Relaxed structures from a DFT study of an N vacancy near the interface of Si3N4 on the polar faces of GaN

They can include metastable forms and reference structures, such as a clean host or a free molecule. Learned potentials proposed many of the starting structures, and made any amorphous part.

A reaction's end (Ga75H23N145Si50, charge +1), relaxed in r2SCAN:
293
Lattice="11.4786 0 0 -0.4415 11.4701 0 -0.2932 -0.2245 23.9293" pbc="T T T"
H 7.246 10.295 0.028
N 10.162 1.234 0.447
N 0.036 6.631 0.546
N 9.186 4.406 0.691
N 1.69 0.437 0.844
N 6.997 1.968 0.809
N 3.843 2.716 0.844
N 0.765 3.568 0.839
N 6.136 4.982 0.77
N 2.175 8.859 0.829
N 10.542 9.638 0.785
N 4.307 11.092 0.786
N 3.065 5.777 0.871
N 8.308 7.357 0.935
N 5.272 8.079 0.902
N 7.42 10.404 1.017
Ga 8.742 2.502 1.253
Ga 10.139 7.841 1.347
Ga 9.234 10.976 1.314
Ga 6.533 0.274 1.449
Ga 0.405 1.681 1.357
Ga 5.695 3.174 1.412
Ga 10.953 4.875 1.418
Ga 4.759 6.263 1.418
Ga 1.79 7.032 1.358
Ga 0.848 10.185 1.378
Ga 3.378 0.904 1.455
Ga 2.586 4.086 1.464
Ga 7.85 5.561 1.464
Ga 3.924 9.339 1.494
Ga 7.004 8.616 1.566
N 0.359 1.744 3.338
N 8.801 2.51 3.278
N 10.97 4.832 3.341
N 1.703 7.093 3.348
N 10.113 7.85 3.316
N 9.223 10.944 3.299
N 6.54 0.198 3.407
N 3.481 0.951 3.407
N 5.66 3.265 3.377
N 2.574 4.004 3.41
N 7.881 5.554 3.39
N 4.824 6.319 3.394
N 3.919 9.365 3.416
N 0.824 10.127 3.355
N 7.01 8.614 3.475
Ga 1.687 0.455 3.979
Ga 10.096 1.242 3.991
Ga 7.018 1.998 3.959
Ga 3.905 2.737 4.026
Ga 0.806 3.511 3.995
Ga 9.215 4.272 3.987
Ga 6.11 5.032 4.026
Ga 3.031 5.808 3.977
Ga -0.039 6.6 4.002
Ga 8.359 7.337 4.017
Ga 2.128 8.865 4.013
Ga 10.539 9.657 3.96
Ga 7.462 10.43 4.008
Ga 5.236 8.085 4.061
Ga 4.35 11.16 4.053
N 7.013 1.987 5.938
N 3.032 5.805 5.947
N 10.541 9.666 5.922
N 1.694 0.466 5.957
N 10.095 1.23 5.962
N 3.907 2.747 5.979
N 0.81 3.514 5.956
N 9.215 4.283 5.95
N 6.129 5.036 5.979
N -0.047 6.577 5.951
N 8.357 7.35 5.975
N 5.238 8.097 6.006
N 2.138 8.879 5.966
N 7.46 10.412 5.972
N 4.351 11.162 6.001
Ga 6.564 0.21 6.599
Ga 3.452 0.969 6.614
Ga 0.384 1.735 6.62
Ga 8.765 2.497 6.59
Ga 5.677 3.241 6.59
Ga 2.579 4.025 6.594
Ga 10.985 4.791 6.59
Ga 7.891 5.56 6.573
Ga 4.788 6.297 6.6
Ga 1.727 7.089 6.582
Ga 10.142 7.89 6.55
Ga 7.011 8.627 6.575
Ga 3.899 9.376 6.606
Ga 0.822 10.162 6.608
Ga 9.224 10.917 6.606
N 5.669 3.234 8.544
N 1.734 7.094 8.528
N 10.176 7.93 8.496
N 3.901 9.357 8.548
N 6.556 0.185 8.57
N 3.453 0.967 8.571
N 0.387 1.731 8.6
N 8.755 2.511 8.551
N 2.572 4.017 8.558
N 10.986 4.798 8.552
N 7.886 5.605 8.555
N 4.789 6.282 8.553
N 7.013 8.614 8.564
N 0.836 10.163 8.583
N 9.218 10.912 8.576
Ga 8.417 7.397 9.008
Ga 9.203 4.31 9.141
Ga -0.029 6.604 9.121
Ga 5.22 8.072 9.138
Ga 10.085 1.236 9.196
Ga 6.99 1.975 9.19
Ga 3.891 2.748 9.211
Ga 0.828 3.516 9.243
Ga 6.113 5.009 9.169
Ga 3.009 5.794 9.194
Ga 2.139 8.866 9.215
Ga 7.455 10.399 9.194
Ga 4.319 11.141 9.174
Ga 1.715 0.455 9.28
Ga 10.574 9.711 9.273
H 8.983 7.858 10.672
N -0.046 6.64 11.046
N 10.038 1.25 11.137
N 9.141 4.391 11.071
N 6.029 4.889 11.115
N 2.973 5.786 11.141
N 5.156 8.034 11.074
N 4.272 11.086 11.114
N 6.981 1.931 11.162
N 3.847 2.734 11.166
N 0.787 3.536 11.241
H 7.444 7.007 11.229
N 2.118 8.839 11.177
N 7.442 10.321 11.17
N 1.717 0.451 11.263
N 10.61 9.827 11.325
Ga 6.471 0.129 11.721
Ga 8.753 2.567 11.702
Ga 10.931 4.887 11.657
Ga 4.747 6.222 11.712
Ga 10.249 7.994 11.726
Ga 6.84 8.596 11.749
Ga 5.606 3.14 11.788
Ga 7.697 5.489 11.802
Ga 1.684 7.051 11.819
Ga 3.883 9.293 11.762
Ga 3.478 0.959 11.869
Ga 0.334 1.716 11.854
Ga 2.571 4.04 11.928
Ga 9.129 11.006 11.895
Ga 0.958 10.149 12.028
H 3.767 1.099 13.447
H 0.19 1.507 13.389
N 6.104 -0.031 13.55
N 8.934 2.953 13.55
N 10.784 5.203 13.586
N 8.073 5.772 13.644
N 5.013 6.08 13.598
N 9.978 7.813 13.583
N 6.969 8.268 13.591
N 1.389 7.133 13.735
N 4.05 8.667 13.747
N 2.938 4.267 13.796
N 9.028 -0.015 13.933
N 5.561 3.104 13.865
H -0.022 4.536 14.005
N 1.572 9.82 13.963
H 6.536 3.349 14.077
Si 9.153 4.568 14.092
Si 8.393 7.422 14.144
H 4.263 9.599 14.138
Si 5.473 7.585 14.209
Si -0.224 6.832 14.262
Si 4.544 4.626 14.359
H 0.438 2.653 14.452
Si 2.375 8.334 14.492
H 9.329 10.966 14.49
Si 5.585 1.303 14.58
Si 6.961 11.165 14.626
Si 8.829 1.712 14.714
N 0.539 3.4 15.144
N 7.251 1.362 15.273
Si 2.165 3.897 15.27
Si 0.892 10.598 15.258
N 1.512 0.804 15.505
N 10.665 10.636 15.676
N 3.359 2.729 15.846
N 9.198 4.325 15.754
N 8.469 7.861 15.842
N 4.648 0.443 15.903
N 10.091 1.831 15.906
N 5.691 7.637 15.909
N 6.586 10.16 15.927
N -0.398 6.792 16.004
N 4.704 4.82 16.084
Si 10.609 3.453 16.179
N 2.799 8.034 16.172
Si -0.11 0.798 16.285
Si 3.012 1.169 16.283
H 9.037 5.11 16.372
N 1.947 5.252 16.391
Si 7.036 8.579 16.449
Si 9.799 7.584 16.9
Si 4.37 7.917 16.909
N 1.286 10.021 16.895
Si 5.268 10.854 16.926
Si 4.531 3.33 16.984
H 6.421 2.054 17.07
Si 3.441 5.383 17.204
Si 0.496 5.75 17.152
Si -0.368 10.192 17.302
N 4.245 9.566 17.531
N 11.072 4.207 17.613
Si 2.506 9.161 17.61
N 5.687 2.348 17.72
H 6.808 6.032 17.841
N 2.59 1.342 17.93
N 10.295 8.911 17.939
N -0.149 0.311 18.003
N 9.392 6.428 18.084
N 4.062 6.686 18.101
N 6.849 0.109 18.172
N 3.488 3.991 18.196
N 7.088 8.756 18.156
H 2.056 0.597 18.35
N 0.601 6.747 18.582
H 8.728 2.137 18.688
Si 7.924 5.981 18.799
Si 2.668 2.721 18.942
Si 7.37 10.353 18.885
N 9.647 2.2 19.119
Si 10.063 3.879 19.057
Si 5.908 1.264 19.157
N 8.357 4.418 19.34
N 2.106 8.844 19.339
Si 10.361 0.678 19.424
Si 10.564 6.507 19.371
N 8.977 10.666 19.505
Si 10.107 9.29 19.649
Si 6.502 8.115 19.726
Si 4.276 6.266 19.83
Si 1.603 7.261 19.943
N 4.975 -0.075 19.955
N 1.294 3.019 19.967
N 3.814 2.292 20.122
N 10.931 4.974 20.075
N 5.427 4.892 20.168
N 2.562 5.852 20.269
N 7.499 6.851 20.251
N 9.896 7.763 20.317
N 4.893 7.914 20.273
N 6.639 9.745 20.321
N 6.402 2.464 20.37
Si 7.117 4.029 20.442
N 2.141 0.313 20.512
Si 1.125 4.647 20.616
N -0.03 9.884 20.597
Si 1.716 10.058 20.59
Si 3.775 0.732 20.802
Si 4.897 3.359 20.76
Si 4.779 9.727 20.81
N 10.988 0.929 21.14
Si 1.129 1.591 21.06
H -0.39 10.697 21.114
Si 8.695 7.365 21.476
H 0.162 8.227 21.521
N 0.703 7.363 21.561
N 3.137 9.87 21.682
Si 7.261 10.089 21.922
N 8.363 0.281 22.149
N 7.365 4.296 22.179
N 0.775 4.826 22.325
N 8.207 8.741 22.325
N 4.52 3.632 22.418
N 9.548 6.022 22.367
N 5.53 10.139 22.409
H 7.561 0.822 22.493
N 4.079 0.934 22.478
Si 9.803 1.256 22.502
N 1.677 2.297 22.542
N 10.122 3.031 22.524
H 5.495 6.117 22.569
Si -0.161 6.235 22.651
Si 8.97 4.392 22.841
Si 5.788 4.72 22.948
Si 0.382 3.349 23.046
Si 4.052 10.822 22.964
Si 3.43 2.402 23.051
H 1.944 8.634 23.736
H 10.174 9.396 23.693
H 5.02 7.909 23.811
H 7.958 7.286 23.853

A reaction's end (Ga75H23N145Si50, charge +1), relaxed in r2SCAN:
293
Lattice="11.4786 0 0 -0.4415 11.4701 0 -0.2932 -0.2245 23.9293" pbc="T T T"
H 7.227 10.303 0.025
N 10.157 1.234 0.446
N 0.03 6.63 0.549
N 9.181 4.405 0.69
N 1.681 0.436 0.842
N 6.989 1.968 0.799
N 3.835 2.716 0.84
N 0.759 3.567 0.839
N 6.128 4.983 0.766
N 2.163 8.859 0.828
N 10.534 9.636 0.783
N 4.299 11.094 0.783
N 3.052 5.778 0.867
N 8.3 7.357 0.932
N 5.261 8.082 0.894
N 7.411 10.406 1.013
Ga 8.735 2.5 1.246
Ga 10.131 7.841 1.345
Ga 9.227 10.975 1.307
Ga 6.523 0.277 1.444
Ga 0.398 1.681 1.358
Ga 5.687 3.173 1.403
Ga 10.948 4.876 1.418
Ga 4.748 6.264 1.405
Ga 1.781 7.033 1.362
Ga 0.838 10.186 1.378
Ga 3.368 0.904 1.452
Ga 2.579 4.086 1.462
Ga 7.842 5.561 1.458
Ga 3.912 9.341 1.487
Ga 6.994 8.616 1.558
N 0.35 1.746 3.339
N 8.79 2.507 3.27
N 10.962 4.836 3.341
N 10.1 7.851 3.315
N 9.214 10.944 3.292
N 6.526 0.202 3.4
N 3.468 0.951 3.406
N 5.646 3.261 3.367
N 2.563 4.005 3.409
N 7.869 5.553 3.385
N 4.807 6.32 3.38
N 1.687 7.095 3.351
N 3.902 9.369 3.409
N 0.811 10.128 3.356
N 6.996 8.616 3.468
Ga 1.676 0.455 3.981
Ga 10.086 1.242 3.986
Ga 7.006 2 3.953
Ga 3.893 2.737 4.023
Ga 0.796 3.513 3.996
Ga 9.207 4.267 3.974
Ga 6.089 5.03 4.006
Ga 3.017 5.809 3.974
Ga -0.055 6.604 4.008
Ga 8.345 7.338 4.009
Ga 5.216 8.086 4.044
Ga 2.115 8.867 4.014
Ga 10.527 9.657 3.96
Ga 7.451 10.437 3.992
Ga 4.337 11.161 4.05
N 6.999 1.992 5.931
N 9.209 4.275 5.933
N 3.011 5.808 5.946
N 10.526 9.665 5.925
N 1.68 0.465 5.96
N 10.086 1.231 5.956
N 3.891 2.746 5.978
N 0.797 3.519 5.958
N 6.096 5.03 5.952
N -0.07 6.587 5.963
N 8.334 7.349 5.972
N 5.21 8.097 5.984
N 2.122 8.882 5.968
N 7.449 10.427 5.951
N 4.337 11.163 5.999
Ga 7.863 5.535 6.523
Ga 6.977 8.647 6.528
Ga 6.551 0.215 6.594
Ga 3.439 0.969 6.616
Ga 0.372 1.738 6.62
Ga 8.754 2.493 6.581
Ga 5.661 3.241 6.586
Ga 2.567 4.027 6.595
Ga 10.969 4.795 6.593
Ga 4.771 6.301 6.589
Ga 1.71 7.093 6.586
Ga 10.116 7.898 6.559
Ga 3.884 9.377 6.606
Ga 0.807 10.161 6.614
Ga 9.21 10.921 6.601
N 8.745 2.5 8.542
N 5.656 3.231 8.543
N 7.844 5.557 8.479
N 4.774 6.289 8.541
N 1.713 7.101 8.535
N 10.104 7.942 8.529
N 6.966 8.651 8.503
N 3.889 9.359 8.549
N 6.545 0.192 8.561
N 3.442 0.967 8.575
N 0.381 1.736 8.6
N 2.565 4.022 8.559
N 10.972 4.807 8.558
N 0.816 10.156 8.593
N 9.208 10.921 8.567
Ga 8.304 7.372 8.867
Ga 9.18 4.289 9.133
Ga 6.098 5.01 9.146
Ga -0.047 6.625 9.132
Ga 5.212 8.077 9.143
Ga 10.08 1.237 9.197
Ga 6.981 1.973 9.193
Ga 3.884 2.75 9.213
Ga 0.822 3.522 9.243
Ga 3.001 5.8 9.194
Ga 2.136 8.87 9.226
Ga 7.445 10.411 9.196
Ga 4.316 11.143 9.174
Ga 1.705 0.453 9.279
Ga 10.545 9.71 9.271
H 9.549 6.214 10.048
H 9.098 6.658 10.474
N 10.056 1.246 11.137
N 9.152 4.345 11.082
N 6.104 4.957 11.102
N 2.996 5.797 11.142
N -0.047 6.669 11.08
N 5.281 8.025 11.073
N 4.284 11.085 11.11
N 6.988 1.931 11.164
N 3.881 2.753 11.169
N 0.809 3.54 11.242
N 2.171 8.837 11.186
N 7.449 10.332 11.158
N 1.723 0.443 11.263
N 10.577 9.791 11.318
Ga 7.123 8.435 11.643
Ga 6.487 0.106 11.722
Ga 8.758 2.549 11.715
Ga 10.947 4.877 11.666
Ga 4.779 6.248 11.707
Ga 5.649 3.174 11.787
Ga 7.77 5.559 11.801
Ga 1.707 7.059 11.834
Ga 10.257 8.004 11.839
Ga 3.974 9.275 11.755
Ga 3.499 0.961 11.865
Ga 0.345 1.716 11.857
Ga 2.594 4.048 11.932
Ga 9.111 11.012 11.886
Ga 0.992 10.137 12.026
H 3.758 1.104 13.443
H 0.208 1.516 13.392
N 6.109 -0.024 13.552
N 8.953 2.944 13.561
N 10.806 5.195 13.596
N 5.031 6.091 13.595
N 7.004 8.268 13.573
N 8.1 5.773 13.656
N 10.013 7.815 13.668
N 4.075 8.674 13.74
N 2.953 4.276 13.8
N 1.414 7.127 13.75
N 9.037 -0.018 13.933
N 5.58 3.12 13.863
H -0.004 4.519 14.009
N 1.582 9.814 13.961
H 6.553 3.364 14.087
Si 9.172 4.558 14.099
H 4.285 9.611 14.122
Si 8.403 7.425 14.172
Si 5.511 7.604 14.189
Si -0.19 6.812 14.299
Si 4.561 4.641 14.358
H 0.456 2.646 14.463
Si 2.402 8.336 14.491
H 9.338 10.957 14.484
Si 5.604 1.309 14.583
Si 6.969 11.157 14.621
Si 8.843 1.703 14.723
N 0.555 3.395 15.152
N 7.263 1.359 15.277
Si 2.181 3.897 15.273
Si 0.902 10.591 15.259
N 1.524 0.798 15.506
N 10.677 10.63 15.681
N 3.375 2.728 15.844
N 9.214 4.32 15.762
N 4.662 0.445 15.904
N 10.105 1.825 15.914
N 5.706 7.641 15.9
N 8.478 7.852 15.868
N 6.601 10.161 15.931
N -0.379 6.775 16.031
N 4.716 4.823 16.085
Si 10.625 3.446 16.188
N 2.817 8.033 16.17
Si -0.097 0.79 16.29
Si 3.025 1.167 16.282
H 9.055 5.106 16.379
N 1.959 5.248 16.4
Si 7.045 8.578 16.456
Si 9.814 7.575 16.916
Si 4.387 7.916 16.903
N 1.299 10.014 16.896
Si 5.281 10.854 16.926
Si 4.545 3.33 16.983
H 6.434 2.053 17.072
Si 3.456 5.385 17.206
Si 0.512 5.735 17.173
Si -0.354 10.184 17.306
N 4.259 9.565 17.532
N 11.085 4.196 17.624
Si 2.522 9.158 17.611
N 5.701 2.349 17.721
H 6.82 6.034 17.843
N 2.595 1.344 17.927
N 10.313 8.904 17.949
N -0.136 0.303 18.008
N 9.404 6.421 18.097
N 4.075 6.688 18.102
N 6.859 0.11 18.177
N 3.502 3.991 18.196
N 7.091 8.755 18.163
H 2.056 0.602 18.346
N 0.612 6.737 18.599
H 8.737 2.129 18.679
Si 7.931 5.978 18.805
Si 2.677 2.722 18.939
Si 7.377 10.351 18.89
N 9.65 2.193 19.122
Si 10.067 3.873 19.065
Si 5.915 1.265 19.158
N 8.362 4.413 19.344
N 2.114 8.841 19.341
Si 10.368 0.673 19.426
Si 10.573 6.5 19.386
N 8.985 10.661 19.508
Si 6.507 8.114 19.731
Si 10.116 9.286 19.655
Si 4.285 6.266 19.832
N 4.981 -0.078 19.955
N 1.305 3.019 19.969
Si 1.613 7.26 19.952
N 3.824 2.288 20.117
N 10.935 4.966 20.085
N 5.434 4.891 20.17
N 2.574 5.851 20.277
N 7.504 6.85 20.256
N 9.903 7.761 20.326
N 4.898 7.914 20.279
N 6.645 9.744 20.326
N 6.407 2.462 20.374
Si 7.12 4.026 20.443
N 2.146 0.312 20.509
Si 1.133 4.644 20.62
N -0.022 9.88 20.605
Si 1.723 10.057 20.589
Si 3.78 0.731 20.799
Si 4.901 3.358 20.759
Si 4.784 9.727 20.811
N 10.992 0.928 21.14
Si 1.133 1.59 21.058
H -0.383 10.691 21.125
Si 8.698 7.364 21.48
H 0.171 8.227 21.528
N 0.71 7.361 21.569
N 3.141 9.87 21.683
Si 7.264 10.088 21.926
N 8.366 0.28 22.148
N 7.365 4.296 22.18
N 0.779 4.824 22.329
N 8.209 8.739 22.331
N 4.517 3.632 22.416
N 9.55 6.02 22.369
N 5.532 10.14 22.413
H 7.561 0.825 22.481
N 4.079 0.935 22.475
Si 9.804 1.255 22.5
N 1.676 2.295 22.542
N 10.121 3.03 22.523
H 5.495 6.119 22.565
Si -0.159 6.232 22.653
Si 8.97 4.392 22.841
Si 5.786 4.721 22.943
Si 3.428 2.402 23.048
Si 0.381 3.347 23.046
Si 4.052 10.824 22.962
H 1.929 8.631 23.735
H 10.167 9.392 23.69
H 7.952 7.289 23.85
H 5.009 7.915 23.803

A reaction's end (Ga75H23N145Si50, charge +1), relaxed in r2SCAN:
293
Lattice="11.4786 0 0 -0.4415 11.4701 0 -0.2932 -0.2245 23.9293" pbc="T T T"
H 7.247 10.296 0.028
N 10.162 1.234 0.448
N 0.036 6.631 0.547
N 9.185 4.406 0.691
N 1.691 0.437 0.844
N 6.997 1.968 0.809
N 3.843 2.716 0.844
N 0.765 3.568 0.84
N 6.136 4.982 0.77
N 2.175 8.859 0.829
N 10.542 9.638 0.785
N 4.307 11.093 0.786
N 3.065 5.777 0.871
N 8.309 7.357 0.935
N 5.272 8.079 0.902
N 7.421 10.404 1.017
Ga 8.742 2.502 1.254
Ga 10.14 7.842 1.347
Ga 9.235 10.976 1.315
Ga 6.533 0.274 1.449
Ga 0.406 1.681 1.358
Ga 5.695 3.174 1.412
Ga 10.953 4.875 1.418
Ga 4.76 6.263 1.418
Ga 1.79 7.032 1.358
Ga 0.848 10.185 1.378
Ga 3.378 0.904 1.455
Ga 2.586 4.086 1.464
Ga 7.85 5.561 1.464
Ga 3.924 9.339 1.494
Ga 7.004 8.616 1.566
N 0.359 1.744 3.339
N 8.801 2.51 3.279
N 10.97 4.832 3.342
N 1.703 7.093 3.348
N 10.113 7.85 3.316
N 9.223 10.944 3.299
N 6.54 0.198 3.408
N 3.481 0.951 3.408
N 5.66 3.265 3.378
N 2.574 4.004 3.41
N 7.881 5.554 3.39
N 4.824 6.319 3.394
N 3.919 9.365 3.417
N 0.824 10.127 3.356
N 7.01 8.614 3.475
Ga 1.688 0.455 3.98
Ga 10.096 1.242 3.991
Ga 7.018 1.998 3.959
Ga 3.906 2.737 4.026
Ga 0.807 3.511 3.995
Ga 9.215 4.272 3.987
Ga 6.11 5.032 4.026
Ga 3.031 5.808 3.977
Ga -0.039 6.6 4.002
Ga 8.359 7.337 4.018
Ga 2.128 8.865 4.013
Ga 10.54 9.657 3.96
Ga 7.463 10.43 4.008
Ga 5.236 8.085 4.061
Ga 4.35 11.16 4.054
N 7.013 1.987 5.938
N 3.032 5.805 5.948
N 10.541 9.666 5.923
N 1.694 0.466 5.957
N 10.095 1.23 5.963
N 3.907 2.748 5.98
N 0.81 3.514 5.957
N 9.216 4.283 5.951
N 6.129 5.036 5.979
N -0.047 6.577 5.951
N 8.358 7.35 5.975
N 5.238 8.097 6.006
N 2.138 8.879 5.966
N 7.461 10.413 5.972
N 4.351 11.162 6.002
Ga 6.565 0.21 6.6
Ga 3.452 0.969 6.614
Ga 0.384 1.735 6.621
Ga 8.765 2.497 6.59
Ga 5.677 3.241 6.59
Ga 2.579 4.025 6.595
Ga 10.985 4.791 6.59
Ga 7.891 5.561 6.574
Ga 4.789 6.297 6.6
Ga 1.727 7.089 6.582
Ga 10.142 7.89 6.551
Ga 7.011 8.627 6.575
Ga 3.899 9.376 6.606
Ga 0.823 10.162 6.608
Ga 9.225 10.917 6.606
N 5.67 3.234 8.544
N 1.734 7.094 8.528
N 10.176 7.931 8.496
N 3.901 9.358 8.549
N 6.556 0.185 8.571
N 3.454 0.967 8.572
N 0.387 1.731 8.6
N 8.755 2.511 8.551
N 2.572 4.018 8.558
N 10.986 4.798 8.552
N 7.886 5.606 8.556
N 4.79 6.282 8.554
N 7.014 8.614 8.564
N 0.836 10.164 8.583
N 9.219 10.912 8.577
Ga 8.417 7.397 9.009
Ga 9.203 4.31 9.142
Ga -0.028 6.604 9.121
Ga 5.22 8.072 9.138
Ga 10.085 1.236 9.196
Ga 6.99 1.975 9.19
Ga 3.892 2.749 9.211
Ga 0.828 3.516 9.243
Ga 6.113 5.009 9.17
Ga 3.009 5.795 9.194
Ga 2.139 8.866 9.216
Ga 7.455 10.399 9.194
Ga 4.319 11.141 9.174
Ga 1.716 0.456 9.28
Ga 10.575 9.711 9.273
H 8.983 7.858 10.672
N -0.045 6.639 11.046
N 10.038 1.25 11.137
N 9.141 4.391 11.071
N 6.029 4.889 11.116
N 2.973 5.786 11.141
N 5.156 8.034 11.074
N 4.272 11.086 11.114
N 6.982 1.931 11.163
N 3.848 2.734 11.166
N 0.788 3.536 11.242
H 7.445 7.007 11.229
N 2.119 8.839 11.178
N 7.443 10.321 11.17
N 1.718 0.451 11.264
N 10.61 9.827 11.325
Ga 6.472 0.128 11.722
Ga 8.753 2.567 11.702
Ga 10.931 4.887 11.658
Ga 4.747 6.222 11.712
Ga 10.25 7.994 11.726
Ga 5.607 3.14 11.789
Ga 7.698 5.49 11.803
Ga 1.684 7.051 11.82
Ga 6.84 8.596 11.75
Ga 3.883 9.293 11.762
Ga 3.479 0.959 11.87
Ga 0.334 1.715 11.855
Ga 2.571 4.04 11.928
Ga 9.129 11.006 11.896
Ga 0.958 10.149 12.029
H 3.769 1.1 13.448
H 0.19 1.507 13.389
N 6.104 -0.032 13.551
N 8.934 2.953 13.551
N 10.784 5.203 13.586
N 8.073 5.772 13.646
N 5.013 6.079 13.599
N 9.978 7.812 13.583
N 6.969 8.268 13.592
N 1.389 7.133 13.736
N 4.05 8.667 13.747
N 2.938 4.267 13.796
N 9.028 -0.016 13.933
N 5.561 3.104 13.865
H -0.022 4.535 14.005
N 1.573 9.82 13.963
H 6.536 3.348 14.079
Si 9.153 4.567 14.093
Si 8.393 7.421 14.144
H 4.263 9.6 14.138
Si 5.473 7.585 14.21
Si -0.224 6.831 14.262
Si 4.544 4.625 14.36
H 0.437 2.652 14.453
Si 2.375 8.334 14.493
H 9.329 10.965 14.49
Si 5.584 1.302 14.58
Si 6.961 11.164 14.626
Si 8.829 1.711 14.714
N 0.538 3.4 15.144
N 7.25 1.362 15.272
Si 2.164 3.896 15.27
Si 0.892 10.597 15.258
N 1.512 0.804 15.505
N 10.666 10.636 15.676
N 3.36 2.729 15.846
N 9.197 4.323 15.754
N 8.469 7.861 15.842
N 4.648 0.442 15.904
N 10.091 1.83 15.906
N 5.691 7.637 15.909
N 6.587 10.16 15.928
N -0.398 6.792 16.004
N 4.704 4.82 16.085
Si 10.609 3.452 16.179
N 2.799 8.034 16.172
Si -0.111 0.797 16.286
Si 3.012 1.168 16.284
H 9.035 5.107 16.374
N 1.947 5.251 16.392
Si 7.036 8.579 16.45
Si 9.799 7.583 16.901
Si 4.37 7.916 16.909
N 1.286 10.021 16.895
Si 5.268 10.853 16.927
Si 4.532 3.329 16.984
H 6.421 2.054 17.069
Si 3.441 5.383 17.204
Si 0.496 5.749 17.152
Si -0.368 10.191 17.302
N 4.245 9.565 17.531
N 11.071 4.206 17.613
Si 2.506 9.161 17.61
N 5.688 2.348 17.719
H 6.807 6.036 17.84
N 2.588 1.342 17.93
N 10.295 8.91 17.94
N -0.15 0.309 18.003
N 9.391 6.428 18.084
N 4.061 6.686 18.102
N 6.85 0.109 18.173
N 3.488 3.991 18.196
N 7.087 8.755 18.157
H 2.052 0.598 18.35
N 0.601 6.746 18.582
H 8.73 2.134 18.682
Si 7.923 5.981 18.799
Si 2.668 2.721 18.942
Si 7.371 10.352 18.886
N 9.645 2.199 19.12
Si 10.061 3.879 19.057
Si 5.909 1.265 19.156
N 8.355 4.417 19.338
N 2.105 8.843 19.339
Si 10.361 0.678 19.425
Si 10.564 6.505 19.371
N 8.977 10.665 19.506
Si 10.107 9.289 19.649
Si 6.501 8.115 19.727
Si 4.275 6.266 19.83
Si 1.602 7.261 19.943
N 4.975 -0.076 19.955
N 1.294 3.019 19.968
N 3.814 2.291 20.121
N 10.929 4.973 20.075
N 5.426 4.892 20.168
N 2.561 5.851 20.27
N 7.498 6.85 20.252
N 9.896 7.762 20.317
N 4.892 7.914 20.274
N 6.639 9.745 20.321
N 6.401 2.465 20.37
Si 7.116 4.029 20.441
N 2.141 0.312 20.512
Si 1.124 4.646 20.616
N -0.03 9.883 20.598
Si 1.716 10.057 20.59
Si 3.775 0.731 20.801
Si 4.896 3.359 20.759
Si 4.779 9.727 20.81
N 10.988 0.929 21.139
Si 1.129 1.591 21.061
H -0.391 10.695 21.116
Si 8.694 7.364 21.476
H 0.162 8.227 21.521
N 0.703 7.363 21.561
N 3.137 9.87 21.682
Si 7.26 10.088 21.922
N 8.363 0.28 22.151
N 7.365 4.295 22.178
N 0.775 4.826 22.325
N 8.206 8.74 22.326
N 4.519 3.632 22.418
N 9.548 6.022 22.367
N 5.53 10.139 22.41
H 7.561 0.821 22.496
N 4.079 0.934 22.477
Si 9.803 1.255 22.503
N 1.676 2.296 22.542
N 10.122 3.03 22.524
H 5.496 6.117 22.568
Si -0.162 6.234 22.651
Si 8.97 4.392 22.841
Si 5.788 4.719 22.947
Si 0.382 3.349 23.046
Si 4.052 10.822 22.964
Si 3.43 2.402 23.051
H 1.944 8.634 23.737
H 10.174 9.396 23.693
H 5.02 7.91 23.811
H 7.959 7.286 23.853
